Relaxed surfaces of AlNaTe2 (P3121)

Miller indices refer to the conventional cell with roughly a = 7.3 Å, c = 8.5 Å. A slab's termination, or an adsorbate's site, needn't be the most stable one. Unless it was free, the lattice is the bulk crystal's, which may come from another functional.

A (10-10) slab (12 Al, 12 Na and 24 Te atoms), relaxed in r2SCAN with the first 16 atoms held:
48
Lattice="8.3652 0 0 0 14.8089 0 0 0 27.6449" pbc="T T F"
Na 4.183 4.927 11.701
Na 4.183 12.332 11.701
Te 4.928 1.943 11.809
Te 4.928 9.348 11.809
Te 7.716 6.325 13.306
Te 7.716 13.73 13.306
Al 5.577 0.362 13.822
Na 1.394 1.252 13.822
Al 5.577 7.766 13.822
Na 1.394 8.657 13.822
Te 3.437 6.325 14.339
Te 3.437 13.73 14.339
Te 6.226 1.943 15.835
Te 6.226 9.348 15.835
Na 6.971 4.927 15.944
Na 6.971 12.332 15.944
Te 3.524 9.728 7.789
Te 3.61 2.648 7.997
Na 1.235 11.763 7.992
Al 4.002 5.017 8.776
Te 6.625 12.876 9.036
Te 6.329 6.058 9.116
Na 6.353 9.717 9.12
Na 6.531 1.138 9.243
Te 2.065 6.428 9.886
Te 2.282 13.952 9.986
Al 2.858 9.173 10.135
Al 2.721 1.684 10.321
Al 8.181 5.225 10.904
Al 0.009 12.861 10.877
Te 0.406 2.677 11.132
Te 0.656 10.203 11.163
Te 2.383 2.677 16.513
Te 2.133 10.203 16.482
Al 2.973 5.225 16.741
Al 2.779 12.861 16.768
Al 0.067 1.684 17.324
Al 8.296 9.173 17.51
Te 0.507 13.952 17.659
Te 0.724 6.428 17.759
Na 4.623 1.138 18.402
Te 4.825 6.058 18.528
Na 4.8 9.717 18.525
Te 4.529 12.876 18.609
Al 7.152 5.017 18.869
Te 7.543 2.648 19.647
Na 1.553 11.763 19.653
Te 7.629 9.728 19.856

A (0001) slab (12 Al, 12 Na and 24 Te atoms), relaxed in r2SCAN with the first 22 atoms held:
48
Lattice="7.4045 0 0 0 12.8249 0 0 0 31.5505" pbc="T T F"
Te 5.461 4.399 12.242
Te 1.759 10.812 12.242
Na 2.477 4.291 12.987
Na 6.179 10.703 12.987
Te 4.782 0.517 13.732
Te 1.079 6.929 13.732
Al 5.734 2.893 14.381
Al 2.032 9.305 14.381
Te 0.864 2.53 15.03
Te 4.566 8.942 15.03
Na 2.45 0 15.775
Na 6.152 6.412 15.775
Te 4.566 3.883 16.521
Te 0.864 10.295 16.521
Al 2.032 3.519 17.169
Al 5.734 9.932 17.169
Te 1.079 5.896 17.818
Te 4.782 12.308 17.818
Na 6.179 2.122 18.564
Na 2.477 8.534 18.564
Te 1.759 2.013 19.309
Te 5.461 8.425 19.309
Te 3.909 3.215 7.434
Te 0.968 10.446 7.79
Na 2.454 0.39 7.895
Al 2.465 3.683 9.353
Te 1.035 5.834 9.419
Al 6.594 10.35 9.48
Na 6.059 2.662 9.609
Te 5.012 12.418 9.596
Na 2.538 8.692 9.759
Te 5.505 8.445 10.852
Te 1.571 1.87 10.975
Al 3.367 0.021 11.61
Al 7.076 6.441 11.582
Al 7.07 6.392 19.941
Al 3.374 12.797 19.968
Te 5.273 4.543 20.575
Te 1.803 10.793 20.699
Na 6.241 10.545 21.792
Na 2.357 3.751 21.941
Te 1.31 6.819 21.954
Te 4.737 0.578 22.132
Al 2.891 8.888 22.07
Al 6.167 2.73 22.197
Na 6.156 6.022 23.656
Te 4.67 8.791 23.761
Te 0.206 3.197 24.116

A (01-11) slab (18 Al, 18 Na and 36 Te atoms), relaxed in r2SCAN with the first 30 atoms held:
72
Lattice="11.1715 0 0 4.9076 13.9721 0 0 0 30.0877" pbc="T T F"
Te 8.647 3.667 11.666
Te 11.101 10.653 11.666
Na 7.594 6.508 12.499
Na 10.047 13.494 12.499
Te 4.994 4.95 13.332
Te 7.448 11.936 13.332
Te 11.767 1.851 13.841
Te 14.221 8.837 13.841
Al 9.21 2.459 13.947
Al 11.664 9.445 13.947
Te 7.676 0.312 14.054
Te 10.129 7.298 14.054
Na 12.135 4.884 14.208
Na 14.589 11.87 14.208
Al 4.166 6.768 15.044
Al 6.62 13.754 15.044
Na 5.488 3.295 15.88
Na 7.941 10.281 15.88
Te 8.563 3.925 16.034
Te 11.017 10.911 16.034
Al 8.708 6.559 16.141
Al 11.162 13.546 16.141
Te 3.878 0.697 16.247
Te 6.332 7.684 16.247
Te 2.383 5.867 16.756
Te 4.837 12.853 16.756
Na 10.047 1.722 17.588
Na 12.501 8.708 17.588
Te 7.448 0.164 18.421
Te 9.902 7.15 18.421
Te 10.685 2.629 8.047
Te 13.362 10.247 7.977
Na 14.902 13.319 7.994
Na 7.68 2.948 8.705
Na 10.34 9.69 8.714
Te 9.294 6.702 8.82
Te 5.223 4.927 8.877
Te 7.777 11.87 8.864
Te 6.842 0.036 9.385
Al 6.827 6.855 9.374
Al 9.218 13.913 9.438
Al 10.469 4.437 9.838
Al 12.919 11.626 10.026
Na 13.8 8.346 10.477
Na 11.265 1.462 10.82
Te 3.227 1.715 10.889
Te 5.793 8.668 10.859
Al 3.764 4.348 11.027
Al 6.301 11.3 11.014
Te 12.584 5.5 11.09
Te 15.155 12.552 11.173
Te 8.013 11.201 18.88
Te 5.449 4.04 19.024
Al 5.417 11.599 19.036
Al 2.905 4.687 19.102
Te 1.544 2.355 19.208
Te 4.295 9.181 19.244
Na 3.82 0.206 19.299
Na 6.541 6.958 19.603
Al 9.165 9.088 20.052
Al 6.468 1.88 20.241
Al 13.439 8.541 20.64
Te 11.568 10.245 20.585
Al 10.846 1.516 20.727
Te 13.219 6.065 21.214
Te 4.699 12.962 21.219
Te 8.796 2.872 21.352
Na 9.929 5.889 21.368
Na 12.67 13.029 21.428
Te 5.148 0.621 22.027
Te 7.994 8.282 22.12
Na 8.573 11.628 22.069

A (10-11) slab (9 Al, 9 Na and 18 Te atoms), relaxed in r2SCAN with the first 12 atoms held:
36
Lattice="7.4045 0 0 3.7022 10.5402 0 0 0 28.9868" pbc="T T F"
Te 4.782 9.053 12.499
Al 2.032 4.498 12.791
Te 8.268 6.798 13.307
Al 7.043 0.525 13.391
Te 4.566 4.792 13.474
Al 5.734 7.092 13.99
Te 1.079 2.537 14.282
Te 9.163 10.355 15.383
Na 2.477 0.341 15.923
Na 6.152 3.844 15.935
Na 9.882 7.348 15.948
Te 5.461 7.874 16.488
Te 5.031 2.565 7.306
Te 0.855 0.271 8.03
Te 8.274 8.684 8.244
Al 5.744 8.656 8.541
Al 5.735 0.505 8.813
Al 3.863 4.147 8.86
Te 4.368 6.615 9.386
Te 1.762 3.679 10.254
Na 2.46 0.836 11.109
Na 6.487 4.989 11.089
Na 9.526 8.389 11.058
Te 5.517 1.3 11.315
Te 8.478 5.18 17.631
Al 5.735 0.635 17.933
Te 0.88 0.871 18.416
Te 4.539 2.921 18.361
Al 6.972 7.155 18.599
Al 1.96 3.145 19.178
Te 8.598 9.155 19.36
Na 2.586 6.343 20.457
Te 5.602 6.934 20.727
Na 5.943 10.061 20.847
Na 6.227 3.944 20.913
Te 1.834 3.517 21.658

A (11-21) slab (12 Al, 12 Na and 24 Te atoms), relaxed in r2SCAN with the first 23 atoms held:
48
Lattice="11.1715 0 0 3.8101 10.5017 0 0 0 29.2404" pbc="T T F"
Na 10.672 7.481 11.674
Al 2.703 5.428 11.856
Te 3.531 7.848 12.472
Na 6.478 1.95 12.827
Te 9.553 1.324 12.997
Te 8.666 5.444 12.979
Te 7.184 9.777 13.307
Te 1.586 4.201 13.911
Na 6.13 6.888 13.956
Al 10.2 3.617 14.113
Al 13.509 9.469 14.181
Te 11.132 8.435 14.633
Na 1.954 1.37 15.059
Al 8.967 9.819 15.241
Te 5.985 1.737 15.858
Na 12.742 6.341 16.213
Te 4.646 5.715 16.383
Te 3.758 9.834 16.365
Te 9.638 3.666 16.693
Na 8.584 0.777 17.341
Te 7.85 8.592 17.296
Al 5.292 8.008 17.498
Al 4.791 3.358 17.566
Na 4.054 5.382 8.609
Te 13.636 9.767 8.725
Te 8.418 3.337 9.227
Te 6.682 7.487 9.702
Te 2.065 0.806 9.849
Te 12.47 5.717 9.759
Te 10.176 9.941 9.998
Al 8.518 0.932 10.236
Al 4.485 9.152 10.216
Na 11.295 3.124 10.625
Al 7.753 9.884 10.806
Al 7.179 5.009 10.86
Te 4.818 3.927 11.241
Te 2.505 2.252 18.165
Al 11.517 3.752 18.621
Na 8.771 6.031 18.701
Te 11.844 6.203 19.219
Te 6.343 4.109 19.616
Na 7.482 10.312 19.852
Na 3.533 5.59 19.962
Te 10.689 10.258 20.025
Te 5.142 8.189 20.061
Al 7.763 2.062 20.184
Na 13.64 9.509 20.267
Te 10.306 2.244 20.486
